YAuZn2Ge (I4mm)

This crystal was modelled from CaAuZn2Ge (I4mm; itself a constructed crystal) by replacing Ca by Y.

Structure relaxed by r2SCAN in our DFT code. Relaxed separately: PBEsol (our DFT code).

Computing times, on virtual CPUs of a shared AMD EPYC server
Method | k-points | One run
r2SCAN (our DFT code) | 9×9×9 | 64 s on 1 CPU
PBEsol (our DFT code) | 9×9×9 | 48 s on 1 CPU
OFR2 (VASP) | 9×9×9 | not given
MS2 (GPAW) | 9×9×9 | not given
HSE06 (our DFT code) | 7×7×7 | 66 s on 4 CPUs
HISS (our DFT code) | 7×7×7 | 2 min on 4 CPUs
One run is the wall time to compute the 5-atom cell from scratch, at fixed geometry with those k-points, plus any analysis of its bands, orbitals and charges, which differs between methods.

The plasma energy is the unscreened one, from the bands' slopes on the Fermi surface, which was sampled on a fine grid of its own, and not on the k-mesh. It is not the plasmon's energy, which is shifted by transitions between bands. Among metals that have been measured, Drude fits to optical data mostly come within 10% of such values for simple and noble metals. They are up to about 40% lower for transition metals and their compounds, and lower still for strongly correlated ones. The mean over directions is a root mean square. Spin-orbit coupling can matter with Au: in tests on metals with 5d elements, it lowered the plasma energy by 5% typically and 17% at most. The resistivity is only the part that phonons cause in a perfect, ordered crystal, by the Boltzmann equation with harmonic phonons and no thermal expansion. In tests, half of 74 compounds measured 1.1 to 2 times r2SCAN's value, or 1.2 to 2.1 times PBEsol's, in part from their defects. A quarter measured more, carbides often several times as much, and a few about a third less than was computed. Spin-orbit coupling is left out, and can matter with Au: in tests with Ta, W, Re, Ir and Pt, leaving it out put the resistivity 4 to 36% low. The mean over directions is the inverse of the mean conductivity, and is near a polycrystal's value.

data_YAuZn2Ge
_symmetry_space_group_name_H-M 'I4mm'
_symmetry_Int_Tables_number 107
_cell_length_a 4.035
_cell_length_b 4.035
_cell_length_c 11.482
_cell_angle_alpha 90
_cell_angle_beta 90
_cell_angle_gamma 90
loop_
_atom_site_label
_atom_site_fract_x
_atom_site_fract_y
_atom_site_fract_z
Y1 0 0 0.9935
Zn1 0 0.5 0.2604
Ge1 0 0 0.3999
Au1 0 0 0.6191

At 0 K, r2SCAN finds no imaginary vibration in a supercell of 135 atoms.

Property | r2SCAN | PBEsol
Formation energy (eV/atom) | −0.598 | −0.566
Volume per atom (Å³) | 18.70 | 18.28
Resistivity from phonons at 300 K (mean over directions), in μΩ cm | 21.9 | 23.5
Drude plasma energy (mean over directions), in eV | 4.51 | 4.45

It has no band gap in r2SCAN. It has none in HSE06 or HISS either.